Relaxed structures: R-3c LaAlO3(11-20) on P3221 SiO2(10-10)

2 cells of LaAlO3(11-20) on 3 of SiO2(10-10), with [1-10-1] along [0001]; the film is strained by +0.8% and −3.3% in the plane and +1.1% along its normal. The learned potential PET-MAD placed the film on the substrate, for up to three pairs of terminations. DFT then relaxed up to 6 Å on each side of the interface, with the rest of the substrate held and the rest of the film rigid, and the same atoms of each slab alone.

The interface (28 Al, 28 La, 174 O and 45 Si atoms), relaxed in r2SCAN+rVV10:
275
Lattice="0 5.3827 0 -14.622 0 0 0 0 53.76" pbc="T T F"
O -10.149 4.505 6.747
O -5.275 4.505 6.747
O -0.401 4.505 6.747
Si -9.779 3.753 7.999
Si -4.905 3.753 7.999
Si -0.031 3.753 7.999
O -10.487 2.419 8.541
O -5.613 2.419 8.541
O -0.739 2.419 8.541
O -13.547 4.196 9.095
O -8.673 4.196 9.095
O -3.799 4.196 9.095
O -12.494 1.178 9.685
O -7.62 1.178 9.685
O -2.746 1.178 9.685
Si -11.027 1.794 9.93
Si -6.153 1.794 9.93
Si -1.279 1.794 9.93
Si -13.462 5.38 10.206
Si -8.588 5.38 10.206
Si -3.714 5.38 10.206
O -10.067 0.599 10.437
O -5.193 0.599 10.437
O -0.319 0.599 10.437
O -11.06 2.972 11.033
O -6.186 2.972 11.033
O -1.312 2.972 11.033
O -12.926 4.76 11.59
O -8.052 4.76 11.59
O -3.178 4.76 11.59
Si -12.003 3.579 12.193
Si -7.129 3.579 12.193
Si -2.255 3.579 12.193
O -12.946 2.396 12.757
O -8.072 2.396 12.757
O -3.198 2.396 12.757
O -11.078 4.193 13.358
O -6.204 4.193 13.358
O -1.33 4.193 13.358
O -10.093 1.19 13.926
O -5.219 1.19 13.926
O -0.345 1.19 13.926
Si -13.49 1.794 14.152
Si -8.616 1.794 14.152
Si -3.742 1.794 14.152
Si -11.053 0 14.452
Si -6.179 0 14.452
Si -1.305 0 14.452
O -12.53 0.604 14.678
O -7.656 0.604 14.678
O -2.782 0.604 14.678
O -13.515 2.984 15.246
O -8.641 2.984 15.246
O -3.767 2.984 15.246
O -10.51 4.779 15.844
O -5.636 4.779 15.844
O -0.762 4.779 15.844
Si -14.449 3.588 16.413
Si -9.575 3.588 16.413
Si -4.701 3.588 16.413
O -10.51 2.398 16.981
O -5.636 2.398 16.981
O -0.762 2.398 16.981
O -13.515 4.193 17.579
O -8.641 4.193 17.579
O -3.767 4.193 17.579
O -12.53 1.19 18.147
O -7.656 1.19 18.147
O -2.782 1.19 18.147
Si -11.053 1.794 18.373
Si -6.179 1.794 18.373
Si -1.305 1.794 18.373
Si -13.49 0 18.673
Si -8.616 0 18.673
Si -3.742 0 18.673
O -10.093 0.604 18.899
O -5.219 0.604 18.899
O -0.345 0.604 18.899
O -11.078 2.984 19.467
O -6.204 2.984 19.467
O -1.33 2.984 19.467
O -12.947 4.779 20.065
O -8.073 4.779 20.065
O -3.199 4.779 20.065
Si -12.012 3.588 20.634
Si -7.138 3.588 20.634
Si -2.264 3.588 20.634
O -12.947 2.398 21.202
O -8.073 2.398 21.202
O -3.199 2.398 21.202
O -11.078 4.193 21.8
O -6.204 4.193 21.8
O -1.33 4.193 21.8
O -10.093 1.19 22.368
O -5.219 1.19 22.368
O -0.345 1.19 22.368
Si -13.49 1.794 22.594
Si -8.616 1.794 22.594
Si -3.742 1.794 22.594
Si -11.04 0.002 22.884
Si -6.184 0.015 22.858
Si -1.274 5.365 22.926
O -12.518 0.596 23.112
O -7.669 0.575 23.078
O -2.764 0.606 23.108
O -13.563 2.96 23.674
O -8.637 2.876 23.77
O -3.832 2.895 23.841
O -10.318 4.827 24.206
O -5.552 4.869 24.212
O -0.734 4.726 24.311
Si -14.423 3.529 24.925
Si -9.43 3.698 24.894
Si -4.538 3.877 24.929
O -0.662 2.401 25.682
O -3.515 4.777 25.83
O -10.415 2.89 25.86
O -13.239 4.035 25.897
O -8.265 4.196 25.884
O -11.664 0.717 26.026
O -5.512 3.178 26.018
O -6.932 0.954 26.073
Si -10.703 1.681 26.849
Si -12.732 5.2 26.847
Si -7.974 0.018 26.877
Si -6.097 2.028 26.936
Si -3.458 0.239 27.198
O -13.885 0.892 27.199
O -9.332 0.852 27.21
Si -0.581 2.002 27.327
O -2.135 1.147 27.366
O -4.746 1.267 27.503
O -0.493 3.56 27.942
O -7.056 2.275 28.215
O -11.885 4.729 28.197
O -11.229 2.038 28.341
O -7.488 4.943 28.36
O -3.701 4.728 28.548
O -0.421 1.542 29.034
Al -11.337 3.435 29.544
O -9.413 3.496 29.612
Al -7.53 3.463 29.577
La -13.068 0.738 29.824
La -9.447 0.736 29.78
Al -0.327 3.251 29.759
La -5.787 0.681 29.855
O -13.123 3.265 29.921
O -5.686 3.521 29.851
Al -3.916 3.504 29.946
La -2.124 0.621 30.01
O -2.156 3.298 30.048
O -4.04 1.95 31.02
O -7.6 2.039 30.959
O -11.23 4.761 30.994
O -0.265 4.837 31.007
O -11.194 2.045 31.06
O -7.568 4.759 31.059
O -3.987 4.699 31.305
O -0.269 2.183 31.424
O -9.414 0.692 32.349
La -13.05 3.4 32.421
La -9.447 3.406 32.353
O -13.05 0.67 32.543
Al -11.219 0.72 32.465
Al -7.627 0.691 32.47
O -5.802 0.74 32.546
Al -3.956 0.702 32.547
O -2.128 0.699 32.489
Al -0.278 0.711 32.531
La -5.821 3.391 32.484
La -2.079 3.371 32.536
O -7.693 2.044 33.807
O -11.158 2.075 33.784
O -3.893 2.118 33.774
O -7.674 4.716 33.789
O -0.349 4.655 33.763
O -11.138 4.757 33.822
O -3.913 4.816 33.933
O -0.35 1.932 33.98
O -13.083 3.392 35.035
O -5.772 3.392 35.035
La -13.081 0.701 35.174
La -9.426 0.7 35.2
La -5.77 0.701 35.174
La -2.115 0.7 35.2
Al -11.255 3.391 35.187
Al -7.6 3.391 35.187
Al -3.944 3.391 35.187
Al -0.289 3.391 35.187
O -9.427 3.388 35.337
O -2.116 3.388 35.337
O -11.354 2.004 36.493
O -4.043 2.004 36.493
O -7.506 4.778 36.494
O -0.195 4.778 36.494
O -7.501 2.087 36.582
O -0.19 2.087 36.582
O -11.352 4.694 36.584
O -4.041 4.694 36.584
O -9.428 0.701 37.738
O -2.116 0.701 37.738
Al -11.255 0.7 37.891
Al -7.6 0.7 37.89
Al -3.944 0.7 37.891
Al -0.289 0.7 37.89
La -13.081 3.392 37.904
La -9.425 3.393 37.878
La -5.77 3.392 37.904
La -2.114 3.393 37.878
O -13.083 0.697 38.041
O -5.772 0.697 38.041
O -11.161 2.087 39.198
O -3.85 2.087 39.198
O -7.699 4.695 39.196
O -0.388 4.695 39.196
O -7.697 2.003 39.288
O -0.386 2.003 39.288
O -11.157 4.778 39.286
O -3.846 4.778 39.286
O -13.083 3.392 40.442
O -5.772 3.392 40.442
La -13.081 0.701 40.582
La -9.426 0.7 40.608
La -5.77 0.701 40.582
La -2.115 0.7 40.608
Al -11.255 3.391 40.594
Al -7.6 3.391 40.594
Al -3.944 3.391 40.594
Al -0.289 3.391 40.594
O -9.427 3.388 40.744
O -2.116 3.388 40.744
O -11.344 1.954 41.839
O -4.033 1.954 41.839
O -7.516 4.828 41.839
O -0.205 4.828 41.839
O -7.519 2.126 42.032
O -0.208 2.126 42.032
O -11.335 4.657 42.032
O -4.024 4.657 42.032
O -9.427 0.699 43.19
O -2.116 0.699 43.19
Al -11.261 0.702 43.297
Al -7.594 0.699 43.297
Al -3.95 0.702 43.297
Al -0.283 0.699 43.297
La -13.081 3.393 43.299
La -9.425 3.394 43.262
La -5.77 3.393 43.299
La -2.114 3.394 43.262
O -13.083 0.698 43.407
O -5.772 0.698 43.407
O -11.198 2.167 44.437
O -3.887 2.167 44.437
O -7.658 4.616 44.437
O -0.347 4.616 44.437
O -7.652 1.983 44.848
O -0.341 1.983 44.848
O -11.203 4.801 44.849
O -3.892 4.801 44.849
Al -11.238 3.162 45.947
Al -3.927 3.162 45.947
Al -7.617 3.62 45.948
Al -0.306 3.62 45.948
La -13.082 0.702 46.021
La -5.771 0.702 46.021
O -13.083 3.39 46.037
O -5.772 3.39 46.037
La -9.425 0.702 46.079
La -2.114 0.702 46.079
O -9.428 3.391 46.185
O -2.117 3.391 46.185
O -11.276 1.677 47.037
O -3.965 1.677 47.037
O -7.575 5.103 47.039
O -0.264 5.103 47.039

The strained slab of R-3c LaAlO3(11-20) alone (28 Al, 28 La and 84 O atoms), relaxed in r2SCAN+rVV10:
140
Lattice="0 5.3827 0 -14.622 0 0 0 0 32" pbc="T T F"
O -7.622 1.693 6.842
O -0.311 1.693 6.842
O -11.231 5.093 6.843
O -3.92 5.092 6.842
O -13.082 3.392 7.714
O -5.771 3.392 7.713
La -13.082 0.701 7.79
La -9.426 0.701 7.844
La -5.771 0.701 7.79
La -2.115 0.701 7.844
Al -7.582 3.163 7.932
Al -0.27 3.164 7.932
O -9.426 3.393 7.853
O -2.115 3.393 7.853
Al -11.271 3.621 7.932
Al -3.96 3.621 7.932
O -11.306 1.977 9.018
O -3.995 1.977 9.018
O -7.546 4.808 9.018
O -0.235 4.808 9.018
O -7.54 2.172 9.443
O -0.229 2.172 9.443
O -11.313 4.612 9.444
O -4.002 4.612 9.444
O -9.426 0.701 10.463
O -2.115 0.701 10.462
Al -11.247 0.696 10.585
Al -7.606 0.707 10.585
Al -3.936 0.696 10.585
Al -0.295 0.707 10.585
La -13.082 3.393 10.611
La -9.427 3.393 10.576
La -5.771 3.393 10.611
La -2.116 3.393 10.576
O -13.082 0.7 10.686
O -5.771 0.7 10.686
O -11.174 2.13 11.842
O -3.862 2.13 11.842
O -7.681 4.655 11.842
O -0.37 4.655 11.842
O -7.687 1.953 12.046
O -0.376 1.953 12.046
O -11.164 4.832 12.047
O -3.853 4.832 12.047
O -13.082 3.393 13.143
O -5.771 3.393 13.143
La -13.08 0.703 13.283
La -9.425 0.702 13.309
La -5.769 0.703 13.283
La -2.114 0.702 13.309
Al -11.254 3.393 13.296
Al -7.599 3.393 13.296
Al -3.943 3.393 13.296
Al -0.288 3.393 13.296
O -9.426 3.389 13.446
O -2.115 3.389 13.446
O -11.353 2.005 14.601
O -4.042 2.005 14.601
O -7.505 4.78 14.603
O -0.194 4.78 14.603
O -7.5 2.088 14.691
O -0.189 2.088 14.691
O -11.351 4.696 14.693
O -4.04 4.696 14.693
O -9.426 0.702 15.847
O -2.115 0.702 15.847
Al -11.254 0.701 15.999
Al -7.599 0.701 15.999
Al -3.943 0.701 15.999
Al -0.288 0.701 15.999
La -13.08 3.393 16.013
La -9.424 3.394 15.987
La -5.769 3.393 16.013
La -2.113 3.394 15.987
O -13.082 0.698 16.149
O -5.771 0.698 16.149
O -11.16 2.088 17.307
O -3.849 2.088 17.307
O -7.698 4.696 17.305
O -0.387 4.696 17.305
O -7.695 2.005 17.397
O -0.384 2.005 17.397
O -11.156 4.78 17.395
O -3.845 4.78 17.395
O -13.082 3.393 18.551
O -5.771 3.393 18.551
La -13.08 0.703 18.691
La -9.425 0.702 18.716
La -5.769 0.703 18.691
La -2.114 0.702 18.716
Al -11.254 3.393 18.703
Al -7.599 3.393 18.703
Al -3.943 3.393 18.703
Al -0.288 3.393 18.703
O -9.426 3.389 18.853
O -2.115 3.389 18.853
O -11.342 1.955 19.948
O -4.031 1.955 19.948
O -7.514 4.83 19.948
O -0.203 4.83 19.948
O -7.518 2.127 20.141
O -0.207 2.127 20.141
O -11.334 4.659 20.141
O -4.023 4.659 20.141
O -9.426 0.701 21.299
O -2.115 0.701 21.299
Al -11.259 0.703 21.406
Al -7.593 0.7 21.405
Al -3.948 0.703 21.406
Al -0.282 0.7 21.405
La -13.08 3.394 21.408
La -9.424 3.395 21.371
La -5.769 3.394 21.408
La -2.113 3.395 21.371
O -13.081 0.699 21.516
O -5.77 0.699 21.516
O -11.197 2.168 22.546
O -3.886 2.168 22.546
O -7.657 4.617 22.546
O -0.346 4.617 22.546
O -7.651 1.984 22.957
O -0.34 1.984 22.957
O -11.202 4.802 22.958
O -3.891 4.802 22.958
La -13.081 0.703 24.13
La -5.77 0.703 24.13
Al -11.237 3.163 24.055
Al -3.926 3.163 24.055
O -13.082 3.392 24.146
O -5.771 3.392 24.146
Al -7.616 3.622 24.057
Al -0.305 3.622 24.057
La -9.424 0.703 24.188
La -2.113 0.703 24.188
O -9.427 3.393 24.293
O -2.116 3.393 24.293
O -11.275 1.679 25.146
O -3.964 1.679 25.146
O -7.574 5.105 25.148
O -0.263 5.105 25.148
